Relaxed crystal structures

Sn7Te8 (P4/mmm), relaxed in r2SCAN+rVV10:
{"group": "P4/mmm", "cell": {"a": 6.223, "c": 12.485}, "sites": [["Sn", "1c", 0.5, 0.5, 0], ["Sn", "4i", 0, 0.5, 0.2404], ["Sn", "1b", 0, 0, 0.5], ["Sn", "1d", 0.5, 0.5, 0.5], ["Te", "2f", 0, 0.5, 0], ["Te", "2g", 0, 0, 0.2545], ["Te", "2h", 0.5, 0.5, 0.2494], ["Te", "2e", 0, 0.5, 0.5]]}

Pt2Sn (P4/mmm), relaxed in r2SCAN+rVV10:
{"group": "P4/mmm", "cell": {"a": 4.158, "c": 11.653}, "sites": [["Sn", "1a", 0, 0, 0], ["Sn", "1c", 0.5, 0.5, 0], ["Pt", "4i", 0, 0.5, 0.165], ["Sn", "2g", 0, 0, 0.3336], ["Pt", "2h", 0.5, 0.5, 0.3378], ["Pt", "2e", 0, 0.5, 0.5]]}

PtSn (Pm-3m), relaxed in r2SCAN+rVV10:
{"group": "Pm-3m", "cell": {"a": 3.329}, "sites": [["Pt", "1a", 0, 0, 0], ["Sn", "1b", 0.5, 0.5, 0.5]]}

Ca2Sn5Te8 (P4/mmm), relaxed in r2SCAN+rVV10:
{"group": "P4/mmm", "cell": {"a": 6.215, "c": 12.599}, "sites": [["Sn", "1c", 0.5, 0.5, 0], ["Sn", "4i", 0, 0.5, 0.2413], ["Ca", "1b", 0, 0, 0.5], ["Ca", "1d", 0.5, 0.5, 0.5], ["Te", "2f", 0, 0.5, 0], ["Te", "2g", 0, 0, 0.2474], ["Te", "2h", 0.5, 0.5, 0.2461], ["Te", "2e", 0, 0.5, 0.5]]}

Ca2Sn5Te8 (P4/mmm), relaxed in r2SCAN:
{"group": "P4/mmm", "cell": {"a": 6.252, "c": 12.692}, "sites": [["Sn", "1c", 0.5, 0.5, 0], ["Sn", "4i", 0, 0.5, 0.2409], ["Ca", "1b", 0, 0, 0.5], ["Ca", "1d", 0.5, 0.5, 0.5], ["Te", "2f", 0, 0.5, 0], ["Te", "2g", 0, 0, 0.249], ["Te", "2h", 0.5, 0.5, 0.2456], ["Te", "2e", 0, 0.5, 0.5]]}

Mg4Sn11Te16 (P4/mmm), relaxed in r2SCAN+rVV10:
{"group": "P4/mmm", "cell": {"a": 6.19, "c": 24.756}, "sites": [["Mg", "1c", 0.5, 0.5, 0], ["Mg", "2h", 0.5, 0.5, 0.2495], ["Mg", "1d", 0.5, 0.5, 0.5], ["Sn", "4i", 0, 0.5, 0.1182], ["Sn", "2g", 0, 0, 0.241], ["Sn", "4i", 0, 0.5, 0.3732], ["Sn", "1b", 0, 0, 0.5], ["Te", "2f", 0, 0.5, 0], ["Te", "2g", 0, 0, 0.1218], ["Te", "2h", 0.5, 0.5, 0.1258], ["Te", "4i", 0, 0.5, 0.2484], ["Te", "2g", 0, 0, 0.3743], ["Te", "2h", 0.5, 0.5, 0.3747], ["Te", "2e", 0, 0.5, 0.5]]}

Ca6Sn13Te20 (P4/mmm), relaxed in r2SCAN+rVV10:
{"group": "P4/mmm", "cell": {"a": 6.28, "c": 31.889}, "sites": [["Sn", "1c", 0.5, 0.5, 0], ["Sn", "4i", 0, 0.5, 0.0929], ["Ca", "2g", 0, 0, 0.1979], ["Ca", "2h", 0.5, 0.5, 0.1991], ["Sn", "4i", 0, 0.5, 0.2961], ["Sn", "2g", 0, 0, 0.3999], ["Sn", "2h", 0.5, 0.5, 0.4002], ["Ca", "2e", 0, 0.5, 0.5], ["Te", "2f", 0, 0.5, 0], ["Te", "2g", 0, 0, 0.0998], ["Te", "2h", 0.5, 0.5, 0.0983], ["Te", "4i", 0, 0.5, 0.2001], ["Te", "2g", 0, 0, 0.2998], ["Te", "2h", 0.5, 0.5, 0.2997], ["Te", "4i", 0, 0.5, 0.3998], ["Te", "1b", 0, 0, 0.5], ["Te", "1d", 0.5, 0.5, 0.5]]}

Sn9Te10 (P4/mmm), relaxed in r2SCAN+rVV10:
{"group": "P4/mmm", "cell": {"a": 6.243, "c": 31.348}, "sites": [["Sn", "2f", 0, 0.5, 0], ["Sn", "2h", 0.5, 0.5, 0.0985], ["Sn", "4i", 0, 0.5, 0.1911], ["Sn", "2g", 0, 0, 0.2927], ["Sn", "2h", 0.5, 0.5, 0.2982], ["Sn", "4i", 0, 0.5, 0.3974], ["Sn", "1b", 0, 0, 0.5], ["Sn", "1d", 0.5, 0.5, 0.5], ["Te", "1a", 0, 0, 0], ["Te", "1c", 0.5, 0.5, 0], ["Te", "4i", 0, 0.5, 0.0983], ["Te", "2g", 0, 0, 0.1988], ["Te", "2h", 0.5, 0.5, 0.1983], ["Te", "4i", 0, 0.5, 0.2986], ["Te", "2g", 0, 0, 0.3997], ["Te", "2h", 0.5, 0.5, 0.3991], ["Te", "2e", 0, 0.5, 0.5]]}

Mg2Sn7Te10 (P4/mmm), relaxed in r2SCAN+rVV10:
{"group": "P4/mmm", "cell": {"a": 6.176, "c": 30.971}, "sites": [["Sn", "2f", 0, 0.5, 0], ["Mg", "2h", 0.5, 0.5, 0.0975], ["Sn", "4i", 0, 0.5, 0.1906], ["Sn", "2g", 0, 0, 0.2924], ["Mg", "2h", 0.5, 0.5, 0.296], ["Sn", "4i", 0, 0.5, 0.3964], ["Sn", "1b", 0, 0, 0.5], ["Sn", "1d", 0.5, 0.5, 0.5], ["Te", "1a", 0, 0, 0], ["Te", "1c", 0.5, 0.5, 0], ["Te", "4i", 0, 0.5, 0.0979], ["Te", "2g", 0, 0, 0.1972], ["Te", "2h", 0.5, 0.5, 0.1984], ["Te", "4i", 0, 0.5, 0.2976], ["Te", "2g", 0, 0, 0.3994], ["Te", "2h", 0.5, 0.5, 0.3944], ["Te", "2e", 0, 0.5, 0.5]]}

Pb2Sn7Te10 (P4/mmm), relaxed in r2SCAN+rVV10:
{"group": "P4/mmm", "cell": {"a": 6.286, "c": 31.622}, "sites": [["Pb", "2f", 0, 0.5, 0], ["Sn", "2h", 0.5, 0.5, 0.0985], ["Sn", "4i", 0, 0.5, 0.1923], ["Sn", "2g", 0, 0, 0.2938], ["Pb", "2h", 0.5, 0.5, 0.2989], ["Sn", "4i", 0, 0.5, 0.3981], ["Sn", "1b", 0, 0, 0.5], ["Sn", "1d", 0.5, 0.5, 0.5], ["Te", "1a", 0, 0, 0], ["Te", "1c", 0.5, 0.5, 0], ["Te", "4i", 0, 0.5, 0.1016], ["Te", "2g", 0, 0, 0.2001], ["Te", "2h", 0.5, 0.5, 0.1966], ["Te", "4i", 0, 0.5, 0.3], ["Te", "2g", 0, 0, 0.4007], ["Te", "2h", 0.5, 0.5, 0.4011], ["Te", "2e", 0, 0.5, 0.5]]}

In2Sn7Te10 (P4/mmm), relaxed in r2SCAN+rVV10:
{"group": "P4/mmm", "cell": {"a": 6.224, "c": 31.146}, "sites": [["Sn", "2f", 0, 0.5, 0], ["Sn", "2h", 0.5, 0.5, 0.0989], ["Sn", "4i", 0, 0.5, 0.1922], ["In", "2g", 0, 0, 0.2919], ["In", "2h", 0.5, 0.5, 0.2979], ["Sn", "4i", 0, 0.5, 0.3978], ["Sn", "1b", 0, 0, 0.5], ["Sn", "1d", 0.5, 0.5, 0.5], ["Te", "1a", 0, 0, 0], ["Te", "1c", 0.5, 0.5, 0], ["Te", "4i", 0, 0.5, 0.099], ["Te", "2g", 0, 0, 0.1981], ["Te", "2h", 0.5, 0.5, 0.1989], ["Te", "4i", 0, 0.5, 0.299], ["Te", "2g", 0, 0, 0.3964], ["Te", "2h", 0.5, 0.5, 0.3978], ["Te", "2e", 0, 0.5, 0.5]]}

AgSn2Te3 (P4/mmm), relaxed in r2SCAN:
{"group": "P4/mmm", "cell": {"a": 4.369, "c": 18.518}, "sites": [["Sn", "1a", 0, 0, 0], ["Te", "1c", 0.5, 0.5, 0], ["Te", "2g", 0, 0, 0.1646], ["Ag", "2h", 0.5, 0.5, 0.1624], ["Sn", "2g", 0, 0, 0.3262], ["Te", "2h", 0.5, 0.5, 0.3289], ["Te", "1b", 0, 0, 0.5], ["Sn", "1d", 0.5, 0.5, 0.5]]}

LiSn2Te3 (P4/mmm), relaxed in r2SCAN:
{"group": "P4/mmm", "cell": {"a": 4.387, "c": 18.439}, "sites": [["Sn", "1a", 0, 0, 0], ["Te", "1c", 0.5, 0.5, 0], ["Te", "2g", 0, 0, 0.1644], ["Li", "2h", 0.5, 0.5, 0.1586], ["Sn", "2g", 0, 0, 0.3223], ["Te", "2h", 0.5, 0.5, 0.3307], ["Te", "1b", 0, 0, 0.5], ["Sn", "1d", 0.5, 0.5, 0.5]]}

Li3Sn7Te10 (P4/mmm), relaxed in r2SCAN:
{"group": "P4/mmm", "cell": {"a": 4.389, "c": 30.98}, "sites": [["Li", "1a", 0, 0, 0], ["Te", "1c", 0.5, 0.5, 0], ["Te", "2g", 0, 0, 0.0984], ["Sn", "2h", 0.5, 0.5, 0.0961], ["Sn", "2g", 0, 0, 0.2025], ["Te", "2h", 0.5, 0.5, 0.1991], ["Te", "2g", 0, 0, 0.2984], ["Li", "2h", 0.5, 0.5, 0.2981], ["Sn", "2g", 0, 0, 0.394], ["Te", "2h", 0.5, 0.5, 0.3991], ["Te", "1b", 0, 0, 0.5], ["Sn", "1d", 0.5, 0.5, 0.5]]}

LiSn2Te3 (P4/mmm), relaxed in r2SCAN+rVV10:
{"group": "P4/mmm", "cell": {"a": 4.361, "c": 18.313}, "sites": [["Sn", "1a", 0, 0, 0], ["Te", "1c", 0.5, 0.5, 0], ["Te", "2g", 0, 0, 0.1645], ["Li", "2h", 0.5, 0.5, 0.1591], ["Sn", "2g", 0, 0, 0.3231], ["Te", "2h", 0.5, 0.5, 0.3303], ["Te", "1b", 0, 0, 0.5], ["Sn", "1d", 0.5, 0.5, 0.5]]}

LiSn2Te3 (R-3m), relaxed in r2SCAN+rVV10:
{"group": "R-3m", "cell": {"a": 4.357, "c": 65.02}, "sites": [["Li", "6c", 0, 0, 0.347], ["Sn", "6c", 0, 0, 0.0601], ["Sn", "6c", 0, 0, 0.2141], ["Te", "6c", 0, 0, 0.3038], ["Te", "6c", 0, 0, 0.4205], ["Te", "6c", 0, 0, 0.1438]]}
